Computed properties of ScZr4TiPb4 (P4/m)

ScZr4TiPb4 was built from ScZr4TiSi4 (P4/m; itself a constructed crystal) by replacing Si by Pb.

Method
We optimised the atoms and lattice with plane-wave r2SCAN, keeping the symmetry. For comparison we relaxed it with the hybrid HSE06, PBEsol and the hybrid HISS+SOC.

Computing times, on virtual CPUs of a shared AMD EPYC server
Method | k-points | One run
r2SCAN | 5×5×9 | 77 s on 1 CPU
PBEsol | 5×5×9 | 49 s on 1 CPU
r2SCAN+SOC | 5×5×9 | 82 s on 2 CPUs
HSE06 | 5×5×9 | 61 s on 8 CPUs
HISS+SOC | 5×5×9 | 7 min on 16 CPUs
PBEsol+DMFT (w2dynamics) | 8×4×4 | not given
One run is the wall time to compute the 10-atom cell from scratch, at fixed geometry with those k-points, plus any analysis of its bands, orbitals and charges, which differs between methods. DMFT's k-points and times are for primitive cells, which can have fewer atoms, and one run covers its bands and all the iterations of its loop.

HSE06 tends to make a metal's bands too wide and its moments too large, so a GGA is often nearer to measurement. HISS+SOC tends to make a metal's bands too wide and its moments too large, so a GGA is often nearer to measurement. HISS is a doubly range-separated hybrid on PBE, with exact exchange only at middle range. The density of states is a broadened average over interpolated bands, and can be 20% or more from the value at the Fermi level itself.

Structure
Tetragonal, P4/m (No. 83), with a = 7.648 Å, c = 4.024 Å
Pb 4j (0.356, 0.143, 0)
Sc 1a (0, 0, 0)
Ti 1c (1/2, 1/2, 0)
Zr 4k (0.169, 0.349, 1/2)

Properties
Property | Method and value
Formation energy (eV/atom) | r2SCAN gives −0.267, HSE06 gives −0.251, PBEsol gives −0.215
Volume per atom (Å³) | r2SCAN gives 23.54, HSE06 gives 23.27, PBEsol gives 22.88, HISS+SOC gives 23.02
Bulk modulus (GPa) | r2SCAN gives 98, HSE06 gives 101, PBEsol gives 100
Density of states at E_F (states/eV per atom) | r2SCAN gives 0.88, HSE06 gives 0.65, PBEsol gives 1.00, HISS+SOC gives 0.59
Shear modulus (GPa) | r2SCAN gives 51, HSE06 gives 53, PBEsol gives 53
Debye temperature from elasticity (K) | r2SCAN gives 275, HSE06 gives 279, PBEsol gives 278
Highest phonon at Γ (cm⁻¹) | PBEsol gives 234

It has no band gap in r2SCAN, and the states at the Fermi level are mainly Zr d and Ti d. It has none in HSE06 or HISS+SOC either. Dynamical mean-field theory (PBEsol+DMFT in w2dynamics; U = 3.7 eV and J = 0.57 eV on Ti d) describes the paramagnet at 600 K. Such results depend on U and J. The paramagnet is a Fermi liquid. It has a mass enhancement of 1.1 and no large unscreened d moment.

Stability
At 0 K, PBEsol finds no imaginary vibration at the zone centre, though the machine-learned potential PET-OMat-S finds it unstable, with imaginary vibration in a supercell of 20 atoms (down to 45i cm⁻¹).